Relaxed structures from a DFT study of interstitial H near the interface of pseudomorphic Si on Si0.75Ge0.25(001)

They can include metastable forms and reference structures, such as a clean host or a free molecule. Learned potentials proposed many of the starting structures, and made any amorphous part.

A periodic cell (Ge30HSi210, net moment 1 μB), relaxed in r2SCAN:
241
Lattice="12.287 0 0 0 12.287 0 0 0 32.6992" pbc="T T T"
Si 7.992 0.595 0.683
Si 11.674 1.863 0.686
Si 3.068 3.05 0.705
Si 6.745 4.317 0.686
Ge 10.443 5.518 0.709
Si 1.847 6.73 0.696
Si 5.524 7.987 0.699
Ge 9.211 9.208 0.707
Ge 0.644 10.391 0.678
Si 4.312 11.661 0.709
Si 2.432 4.884 2.046
Si 6.165 6.155 2.042
Ge 0.027 0.013 2.059
Si 3.696 1.216 2.064
Ge 7.383 2.456 2.068
Si 11.074 3.66 2.091
Si 9.844 7.367 2.107
Si 1.241 8.538 2.082
Si 4.905 9.814 2.069
Si 8.558 11.067 2.069
Si 1.885 0.603 3.44
Si 5.526 1.799 3.432
Si 0.613 4.304 3.437
Ge 4.291 5.535 3.414
Si 7.987 6.762 3.415
Si 3.066 9.191 3.425
Si 6.738 10.432 3.431
Si 9.254 3.048 3.451
Si 11.693 7.954 3.453
Ge 10.424 11.654 3.452
Si 9.843 1.232 4.831
Ge 1.23 2.447 4.837
Ge 4.92 3.646 4.837
Ge 8.615 4.913 4.822
Si 0.009 6.122 4.827
Si 3.647 7.371 4.809
Si 7.366 8.584 4.762
Si 11.081 9.788 4.793
Si 2.481 11.04 4.763
Si 6.152 12.274 4.796
Si 8 0.612 6.139
Si 4.295 11.673 6.118
Si 11.65 1.834 6.227
Si 3.07 3.073 6.241
Si 6.767 4.282 6.218
Si 10.481 5.507 6.212
Si 1.843 6.736 6.189
Ge 5.532 7.939 6.165
Ge 9.228 9.152 6.16
Ge 0.629 10.454 6.178
Si 3.658 1.173 7.501
Si 7.441 2.432 7.502
Si 1.221 8.574 7.536
Ge 4.93 9.86 7.547
Si 0.007 0.023 7.592
Si 11.061 3.677 7.59
Si 2.452 4.912 7.582
Si 6.145 6.095 7.582
Si 9.819 7.306 7.571
Ge 8.628 11.064 7.561
Si 5.645 1.529 8.659
Si 1.852 0.645 8.938
Si 9.216 3.046 8.946
Si 0.614 4.313 8.949
Si 4.277 5.572 8.932
Si 7.989 6.692 8.918
Ge 11.664 7.989 8.948
Ge 3.024 9.259 8.941
Si 6.791 10.4 8.935
Si 10.479 11.676 8.964
H 5.213 2.753 9.637
Si 9.832 1.217 10.303
Si 1.264 2.49 10.294
Si 8.567 4.88 10.29
Si 0.021 6.139 10.326
Ge 7.395 8.553 10.315
Si 11.056 9.852 10.347
Si 2.393 11.106 10.313
Ge 6.202 12.232 10.322
Ge 3.678 7.388 10.357
Si 4.799 4.014 10.584
Si 8.029 0.645 11.711
Ge 11.7 1.823 11.676
Ge 10.412 5.566 11.668
Si 1.817 6.75 11.728
Si 5.55 7.963 11.728
Si 9.223 9.249 11.707
Si 0.609 10.449 11.699
Ge 4.253 11.703 11.689
Si 3.006 3.117 11.761
Si 6.784 4.358 11.752
Si 1.245 8.617 13.05
Si 3.648 1.265 13.076
Si 7.383 2.48 13.052
Ge 11.053 3.702 13.101
Si 2.433 4.947 13.117
Si 6.16 6.167 13.121
Si 9.787 7.415 13.067
Ge 4.926 9.821 13.103
Si 8.608 11.082 13.071
Si 0.01 12.258 13.084
Si 1.843 0.59 14.431
Ge 5.525 1.861 14.446
Ge 11.658 8.031 14.427
Si 10.448 11.675 14.429
Si 9.174 3.111 14.451
Si 0.623 4.321 14.467
Si 4.298 5.546 14.452
Si 7.989 6.799 14.469
Si 3.048 9.203 14.463
Si 6.794 10.47 14.463
Ge 9.807 1.243 15.814
Ge 1.237 2.451 15.824
Si 4.914 3.73 15.831
Si 8.589 4.946 15.815
Si 3.689 7.379 15.818
Si 7.384 8.632 15.824
Si 11.044 9.875 15.828
Si 2.454 11.055 15.805
Si 6.141 12.278 15.828
Ge -0.001 6.15 15.853
Si 7.953 0.613 17.199
Si 11.662 1.853 17.208
Si 3.101 3.091 17.194
Si 6.758 4.326 17.175
Si 10.409 5.531 17.202
Si 1.875 6.776 17.204
Si 5.533 8.007 17.164
Si 9.216 9.236 17.183
Si 0.611 10.464 17.169
Si 4.291 11.672 17.165
Si 12.285 0.007 18.539
Si 3.694 1.233 18.527
Si 7.365 2.474 18.529
Si 11.048 3.696 18.546
Si 2.465 4.924 18.544
Si 6.142 6.165 18.527
Si 9.822 7.388 18.536
Si 1.23 8.621 18.53
Si 4.911 9.838 18.526
Si 8.595 11.066 18.544
Si 1.847 0.624 19.88
Si 5.53 1.85 19.884
Si 9.207 3.076 19.889
Si 0.614 4.311 19.885
Si 4.307 5.541 19.887
Si 7.981 6.773 19.886
Si 11.674 7.995 19.879
Si 3.071 9.229 19.883
Si 6.751 10.448 19.886
Si 10.442 11.678 19.888
Si 6.144 0.007 21.235
Si 9.827 1.233 21.237
Si 1.229 2.465 21.232
Si 4.916 3.694 21.235
Si 8.597 4.924 21.232
Si 0 6.153 21.233
Si 3.684 7.383 21.234
Si 7.365 8.609 21.24
Si 11.056 9.833 21.234
Si 2.459 11.07 21.234
Si 7.987 0.615 22.587
Si 11.673 1.848 22.583
Si 3.071 3.079 22.583
Si 6.758 4.304 22.586
Si 10.443 5.534 22.581
Si 1.843 6.765 22.584
Si 5.525 7.992 22.588
Si 9.214 9.218 22.585
Si 0.614 10.45 22.582
Si 4.301 11.681 22.585
Si 12.286 0.004 23.934
Si 3.685 1.235 23.934
Si 7.373 2.459 23.934
Si 11.058 3.69 23.933
Si 2.456 4.92 23.933
Si 6.142 6.146 23.935
Si 9.829 7.374 23.934
Si 1.227 8.607 23.934
Si 4.913 9.835 23.936
Si 8.601 11.06 23.938
Si 1.842 0.618 25.284
Si 5.529 1.844 25.283
Si 9.216 3.071 25.284
Si 0.614 4.304 25.284
Si 4.3 5.529 25.283
Si 7.987 6.756 25.284
Si 11.672 7.988 25.284
Si 3.071 9.219 25.284
Si 6.757 10.444 25.286
Si 10.444 11.674 25.286
Si 6.141 -0.001 26.635
Si 9.83 1.229 26.638
Si 1.228 2.46 26.635
Si 4.914 3.685 26.633
Si 8.599 4.91 26.634
Si 12.286 6.144 26.636
Si 3.685 7.373 26.63
Si 7.374 8.599 26.633
Si 11.059 9.83 26.636
Si 2.457 11.062 26.634
Si 7.984 0.611 27.985
Si 11.675 1.843 27.987
Si 3.074 3.07 27.984
Si 6.755 4.294 27.985
Si 10.442 5.522 27.983
Si 1.845 6.758 27.982
Si 5.531 7.98 27.978
Si 9.216 9.214 27.985
Si 0.617 10.443 27.983
Si 4.3 11.671 27.986
Si 3.687 1.228 29.338
Si 7.367 2.45 29.338
Si 11.057 3.682 29.341
Si 2.46 4.914 29.332
Si 6.137 6.136 29.332
Si 9.825 7.365 29.33
Si 1.234 8.6 29.333
Si 4.92 9.821 29.326
Si 8.601 11.057 29.337
Si 0.006 12.285 29.334
Si 1.847 0.608 30.689
Si 5.527 1.837 30.697
Si 9.21 3.062 30.687
Si 0.621 4.296 30.683
Si 4.298 5.523 30.691
Si 7.978 6.751 30.677
Si 11.673 7.975 30.671
Si 3.086 9.202 30.68
Si 6.756 10.439 30.683
Si 10.449 11.674 30.681
Si 9.835 1.223 32.043
Si 1.232 2.454 32.038
Si 4.904 3.68 32.049
Si 8.576 4.905 32.023
Si 0.019 6.144 32.024
Si 3.686 7.363 32.048
Si 7.346 8.586 32.026
Si 11.059 9.818 32.003
Si 2.502 11.052 32.02
Si 6.145 12.276 32.044

A periodic cell (Ge30HSi210, charge -1), relaxed in r2SCAN:
241
Lattice="12.287 0 0 0 12.287 0 0 0 32.6992" pbc="T T T"
Si 7.985 0.606 0.691
Si 11.667 1.87 0.697
Si 3.062 3.059 0.717
Si 6.738 4.325 0.697
Ge 10.436 5.525 0.719
Si 1.841 6.743 0.711
Si 5.516 7.995 0.71
Ge 9.2 9.219 0.716
Ge 0.631 10.403 0.692
Si 4.304 11.67 0.718
Ge 0.013 0.023 2.08
Si 3.69 1.224 2.076
Ge 7.373 2.464 2.081
Si 11.066 3.665 2.102
Si 2.424 4.895 2.059
Si 6.157 6.163 2.054
Si 9.832 7.376 2.113
Si 1.234 8.555 2.099
Si 4.898 9.826 2.081
Si 8.549 11.081 2.08
Si 5.515 1.811 3.45
Si 0.603 4.313 3.448
Ge 4.282 5.546 3.429
Si 7.979 6.771 3.427
Si 3.061 9.213 3.447
Si 6.73 10.45 3.442
Si 1.877 0.614 3.455
Si 9.244 3.058 3.466
Si 11.678 7.968 3.459
Ge 10.404 11.672 3.478
Si 6.144 -0.001 4.815
Ge 8.599 4.919 4.837
Si 12.278 6.135 4.831
Si 3.645 7.39 4.82
Si 7.357 8.6 4.764
Si 11.069 9.798 4.807
Si 2.483 11.067 4.795
Si 9.811 1.248 4.863
Ge 1.219 2.456 4.851
Ge 4.913 3.659 4.855
Si 7.964 0.645 6.182
Si 11.635 1.843 6.239
Si 6.76 4.284 6.242
Si 10.47 5.511 6.226
Si 1.827 6.748 6.183
Ge 5.538 7.947 6.173
Ge 9.214 9.161 6.171
Ge 0.62 10.464 6.192
Si 4.293 11.713 6.159
Si 3.056 3.078 6.258
Si 1.217 8.579 7.542
Si 12.278 0.029 7.604
Si 3.671 1.215 7.571
Si 7.36 2.448 7.579
Si 11.049 3.677 7.608
Si 2.421 4.93 7.576
Si 6.129 6.097 7.596
Si 9.805 7.315 7.585
Ge 4.926 9.871 7.551
Ge 8.611 11.075 7.569
Si 1.834 0.647 8.944
Si 5.521 1.812 8.896
Si 9.193 3.051 8.948
Si 4.257 5.544 8.908
Si 7.97 6.703 8.929
Ge 3.03 9.243 8.948
Si 0.61 4.299 8.957
Ge 11.662 7.983 8.953
Si 6.77 10.441 8.95
Si 10.463 11.68 8.972
H 6.503 4.228 9.172
Si 5.167 3.769 10.135
Ge 6.164 0.008 10.317
Si 9.825 1.225 10.307
Si 1.301 2.494 10.319
Si 8.535 4.877 10.292
Si 0.031 6.131 10.331
Ge 3.676 7.353 10.349
Ge 7.387 8.577 10.313
Si 11.053 9.85 10.348
Si 2.397 11.1 10.311
Si 3.191 3.122 11.602
Ge 10.409 5.554 11.645
Si 8.018 0.639 11.713
Ge 11.711 1.821 11.663
Si 1.828 6.731 11.73
Si 5.549 7.942 11.72
Si 9.222 9.244 11.71
Si 0.612 10.439 11.697
Ge 4.253 11.693 11.702
Si 6.781 4.31 11.754
Si 3.637 1.291 13.037
Si 2.489 4.88 13.038
Si 1.249 8.602 13.044
Si 7.396 2.47 13.076
Ge 11.067 3.698 13.087
Si 6.151 6.131 13.108
Si 9.794 7.399 13.055
Ge 4.922 9.8 13.097
Si 8.608 11.077 13.069
Si 0.014 12.254 13.078
Si 1.858 0.585 14.413
Ge 5.515 1.841 14.433
Si 0.668 4.3 14.415
Si 4.29 5.529 14.436
Si 7.987 6.777 14.444
Ge 11.66 8.02 14.42
Si 10.453 11.665 14.423
Si 9.195 3.097 14.451
Si 3.047 9.19 14.461
Si 6.791 10.456 14.456
Ge 9.82 1.232 15.814
Ge 1.245 2.442 15.807
Si 4.918 3.715 15.816
Si 8.596 4.934 15.804
Ge 0.022 6.123 15.82
Si 3.686 7.361 15.807
Si 7.386 8.611 15.807
Si 11.049 9.864 15.821
Si 2.455 11.049 15.795
Si 6.138 12.265 15.82
Si 7.955 0.602 17.188
Si 11.675 1.846 17.202
Si 3.105 3.081 17.185
Si 6.76 4.315 17.162
Si 10.425 5.519 17.18
Si 1.875 6.764 17.196
Si 5.534 7.992 17.151
Si 9.218 9.223 17.172
Si 0.615 10.456 17.163
Si 4.291 11.66 17.16
Si 0.004 -0.001 18.534
Si 3.696 1.224 18.52
Si 7.366 2.465 18.52
Si 11.053 3.688 18.537
Si 2.467 4.914 18.538
Si 6.145 6.154 18.518
Si 9.831 7.375 18.521
Si 1.231 8.611 18.522
Si 4.912 9.825 18.518
Si 8.595 11.056 18.533
Si 1.85 0.618 19.877
Si 5.531 1.843 19.878
Si 9.209 3.069 19.88
Si 0.615 4.304 19.88
Si 4.309 5.533 19.881
Si 7.986 6.764 19.874
Si 11.675 7.988 19.872
Si 3.072 9.219 19.877
Si 6.752 10.44 19.878
Si 10.443 11.672 19.879
Si 6.145 0 21.229
Si 9.827 1.227 21.231
Si 1.229 2.459 21.229
Si 4.916 3.687 21.23
Si 8.598 4.917 21.226
Si 0.001 6.147 21.23
Si 3.685 7.375 21.23
Si 7.369 8.601 21.232
Si 11.057 9.828 21.228
Si 2.461 11.062 21.23
Si 7.987 0.611 22.583
Si 11.672 1.844 22.579
Si 3.071 3.075 22.58
Si 6.758 4.3 22.582
Si 10.443 5.53 22.578
Si 1.843 6.761 22.582
Si 5.527 7.987 22.583
Si 9.214 9.215 22.582
Si 0.614 10.446 22.578
Si 4.302 11.676 22.582
Si 12.285 0.001 23.932
Si 3.684 1.232 23.932
Si 7.372 2.455 23.933
Si 11.056 3.687 23.931
Si 2.455 4.917 23.933
Si 6.141 6.143 23.933
Si 9.828 7.371 23.932
Si 1.227 8.604 23.933
Si 4.914 9.831 23.933
Si 8.6 11.057 23.936
Si 1.84 0.617 25.283
Si 5.527 1.843 25.283
Si 9.214 3.07 25.284
Si 0.612 4.302 25.284
Si 4.298 5.529 25.284
Si 7.986 6.755 25.284
Si 11.67 7.987 25.284
Si 3.07 9.218 25.283
Si 6.756 10.443 25.286
Si 10.443 11.673 25.287
Si 6.139 -0.001 26.636
Si 9.827 1.229 26.64
Si 1.226 2.46 26.637
Si 4.912 3.685 26.634
Si 8.596 4.91 26.637
Si 12.283 6.144 26.637
Si 3.683 7.373 26.632
Si 7.372 8.598 26.636
Si 11.056 9.829 26.638
Si 2.455 11.061 26.635
Si 7.98 0.614 27.988
Si 11.671 1.846 27.991
Si 3.071 3.073 27.987
Si 6.752 4.296 27.989
Si 10.438 5.525 27.987
Si 1.842 6.76 27.986
Si 5.527 7.983 27.982
Si 9.213 9.216 27.989
Si 0.614 10.445 27.986
Si 4.296 11.674 27.989
Si 0.002 0.001 29.338
Si 3.683 1.232 29.343
Si 7.363 2.454 29.343
Si 11.054 3.687 29.347
Si 2.456 4.917 29.337
Si 6.132 6.139 29.337
Si 9.821 7.368 29.336
Si 1.229 8.603 29.338
Si 4.914 9.825 29.331
Si 8.596 11.06 29.341
Si 1.842 0.614 30.695
Si 5.521 1.843 30.703
Si 9.206 3.068 30.694
Si 0.618 4.303 30.692
Si 4.292 5.529 30.699
Si 7.973 6.757 30.685
Si 11.668 7.981 30.678
Si 3.079 9.208 30.689
Si 6.749 10.444 30.689
Si 10.444 11.679 30.686
Si 1.228 2.459 32.047
Si 8.57 4.91 32.032
Si 0.014 6.152 32.037
Si 7.338 8.593 32.034
Si 11.051 9.825 32.013
Si 2.493 11.06 32.031
Si 9.829 1.229 32.051
Si 4.898 3.687 32.058
Si 3.679 7.37 32.058
Si 6.139 12.283 32.051

A periodic cell (Ge30HSi210, charge -1), relaxed in r2SCAN:
241
Lattice="12.287 0 0 0 12.287 0 0 0 32.6992" pbc="T T T"
Si 8.001 0.606 0.683
Si 11.686 1.873 0.685
Si 3.077 3.062 0.707
Si 6.752 4.329 0.684
Ge 10.451 5.529 0.708
Si 1.859 6.747 0.708
Si 5.528 8.002 0.702
Ge 9.221 9.232 0.7
Ge 0.659 10.401 0.674
Si 4.322 11.674 0.71
Si 6.172 6.168 2.039
Ge 0.047 0.021 2.053
Si 3.705 1.228 2.067
Ge 7.391 2.468 2.064
Si 11.085 3.669 2.086
Si 2.442 4.895 2.051
Si 9.859 7.392 2.088
Si 1.255 8.561 2.096
Si 4.914 9.831 2.076
Si 8.567 11.082 2.072
Si 1.898 0.616 3.445
Si 5.534 1.815 3.436
Si 9.262 3.062 3.443
Si 0.62 4.315 3.439
Ge 4.3 5.547 3.423
Si 8.002 6.799 3.387
Si 3.08 9.222 3.448
Si 6.746 10.45 3.44
Ge 10.443 11.67 3.442
Si 11.698 7.972 3.452
Si 6.146 0.005 4.805
Si 9.855 1.248 4.824
Ge 1.236 2.455 4.838
Ge 4.926 3.651 4.849
Ge 8.647 4.958 4.783
Si 0.016 6.138 4.824
Si 3.653 7.386 4.813
Si 7.37 8.597 4.762
Si 11.084 9.802 4.795
Si 2.496 11.076 4.798
Si 8.023 0.598 6.117
Si 11.649 1.845 6.231
Si 3.07 3.082 6.25
Si 6.804 4.346 6.165
Si 10.491 5.525 6.211
Si 1.848 6.747 6.187
Ge 5.537 7.953 6.17
Ge 9.229 9.165 6.162
Ge 0.629 10.463 6.186
Si 4.306 11.719 6.168
Si 7.726 2.555 7.314
Si 1.217 8.575 7.538
Si 12.251 0.017 7.593
Si 3.602 1.206 7.572
Si 11.107 3.703 7.585
Si 2.47 4.928 7.579
Si 6.151 6.104 7.587
Si 9.818 7.317 7.571
Ge 4.915 9.867 7.558
Ge 8.607 11.066 7.573
H 6.434 2.21 8.252
Si 1.797 0.617 8.949
Si 9.294 3.085 8.949
Si 4.306 5.499 8.935
Si 7.986 6.715 8.923
Si 6.757 10.447 8.946
Si 0.65 4.316 8.954
Ge 11.661 7.988 8.951
Ge 3.023 9.224 8.953
Si 10.449 11.675 8.971
Si 5.182 1.773 9.188
Si 9.809 1.216 10.307
Si 1.251 2.474 10.305
Si 8.553 4.888 10.293
Si 0.019 6.13 10.326
Ge 7.373 8.58 10.318
Si 2.383 11.078 10.318
Si 4.84 3.72 10.396
Ge 3.681 7.332 10.352
Si 11.04 9.849 10.352
Ge 6.148 12.258 10.374
Si 8.014 0.64 11.722
Ge 11.68 1.815 11.681
Si 3.018 3.094 11.739
Si 6.741 4.291 11.691
Ge 10.405 5.557 11.666
Si 1.811 6.735 11.73
Si 5.538 7.943 11.726
Si 9.21 9.245 11.711
Si 0.596 10.433 11.704
Ge 4.223 11.66 11.729
Si 3.627 1.251 13.085
Si 7.373 2.474 13.056
Ge 11.039 3.692 13.103
Si 2.426 4.922 13.109
Si 6.136 6.116 13.082
Si 9.773 7.402 13.062
Si 1.236 8.6 13.053
Ge 4.903 9.781 13.13
Si 8.595 11.072 13.073
Si 12.285 12.247 13.086
Si 1.829 0.577 14.44
Ge 5.511 1.845 14.447
Si 4.285 5.528 14.446
Si 7.965 6.762 14.44
Ge 11.645 8.016 14.426
Si 10.435 11.664 14.43
Si 9.162 3.1 14.454
Si 0.619 4.304 14.459
Si 3.025 9.179 14.484
Si 6.781 10.452 14.467
Ge 9.796 1.231 15.815
Ge 1.224 2.44 15.827
Si 4.902 3.714 15.828
Si 8.576 4.934 15.814
Ge 12.28 6.133 15.849
Si 3.674 7.354 15.82
Si 7.37 8.6 15.808
Si 11.033 9.862 15.827
Si 2.441 11.041 15.811
Si 6.129 12.262 15.829
Si 7.942 0.6 17.198
Si 11.65 1.844 17.212
Si 3.09 3.08 17.195
Si 6.746 4.314 17.173
Si 10.399 5.52 17.199
Si 1.864 6.758 17.207
Si 5.523 7.991 17.159
Si 9.203 9.215 17.174
Si 0.599 10.451 17.172
Si 4.281 11.661 17.166
Si 3.685 1.224 18.528
Si 7.355 2.464 18.528
Si 11.038 3.687 18.546
Si 6.135 6.154 18.526
Si 9.815 7.377 18.534
Si 1.223 8.609 18.53
Si 4.904 9.826 18.523
Si 8.585 11.05 18.535
Si 12.276 12.284 18.54
Si 2.456 4.911 18.55
Si 1.839 0.617 19.881
Si 5.522 1.843 19.885
Si 9.198 3.068 19.888
Si 0.604 4.302 19.887
Si 4.3 5.534 19.89
Si 7.974 6.765 19.885
Si 11.667 7.987 19.878
Si 3.065 9.22 19.882
Si 6.744 10.439 19.884
Si 10.431 11.667 19.884
Si 6.14 0 21.233
Si 9.821 1.225 21.235
Si 1.223 2.458 21.233
Si 4.912 3.687 21.235
Si 8.592 4.918 21.233
Si 12.283 6.147 21.234
Si 3.681 7.377 21.234
Si 7.362 8.602 21.239
Si 11.052 9.827 21.234
Si 2.456 11.063 21.233
Si 7.983 0.611 22.586
Si 11.668 1.843 22.582
Si 3.067 3.076 22.582
Si 6.755 4.301 22.586
Si 10.44 5.53 22.581
Si 1.84 6.762 22.583
Si 5.523 7.989 22.588
Si 9.211 9.215 22.586
Si 0.611 10.446 22.581
Si 4.298 11.677 22.584
Si 12.286 0.002 23.933
Si 3.685 1.233 23.933
Si 7.373 2.457 23.934
Si 11.057 3.688 23.932
Si 2.456 4.919 23.933
Si 6.142 6.145 23.935
Si 9.829 7.372 23.933
Si 1.228 8.605 23.934
Si 4.914 9.834 23.935
Si 8.601 11.058 23.937
Si 1.843 0.619 25.283
Si 5.53 1.844 25.283
Si 9.216 3.071 25.284
Si 0.614 4.305 25.283
Si 4.3 5.531 25.283
Si 7.989 6.757 25.284
Si 11.673 7.989 25.284
Si 3.072 9.22 25.283
Si 6.758 10.444 25.286
Si 10.445 11.675 25.286
Si 6.145 0.001 26.634
Si 9.834 1.232 26.639
Si 1.233 2.463 26.634
Si 4.918 3.687 26.632
Si 8.602 4.913 26.636
Si 0.002 6.147 26.636
Si 3.689 7.376 26.63
Si 7.379 8.6 26.633
Si 11.062 9.832 26.636
Si 2.461 11.064 26.633
Si 7.989 0.616 27.985
Si 11.681 1.85 27.987
Si 3.079 3.075 27.983
Si 6.759 4.299 27.986
Si 10.446 5.528 27.985
Si 1.85 6.763 27.981
Si 5.536 7.984 27.977
Si 9.221 9.219 27.986
Si 0.622 10.448 27.983
Si 4.304 11.676 27.985
Si 0.014 0.006 29.331
Si 3.695 1.235 29.338
Si 7.375 2.456 29.338
Si 11.065 3.69 29.342
Si 2.467 4.921 29.332
Si 6.143 6.142 29.333
Si 9.832 7.371 29.331
Si 1.24 8.607 29.332
Si 4.928 9.827 29.324
Si 8.608 11.063 29.336
Si 1.856 0.618 30.688
Si 5.535 1.845 30.697
Si 9.218 3.07 30.688
Si 0.631 4.308 30.685
Si 4.304 5.533 30.694
Si 7.984 6.76 30.679
Si 11.681 7.985 30.673
Si 3.094 9.211 30.678
Si 6.762 10.447 30.683
Si 10.458 11.687 30.676
Si 9.844 1.232 32.045
Si 1.243 2.464 32.038
Si 4.911 3.689 32.048
Si 8.584 4.914 32.024
Si 0.031 6.157 32.031
Si 3.692 7.374 32.05
Si 7.352 8.597 32.028
Si 11.07 9.834 32
Si 2.515 11.062 32.017
Si 6.154 12.285 32.044
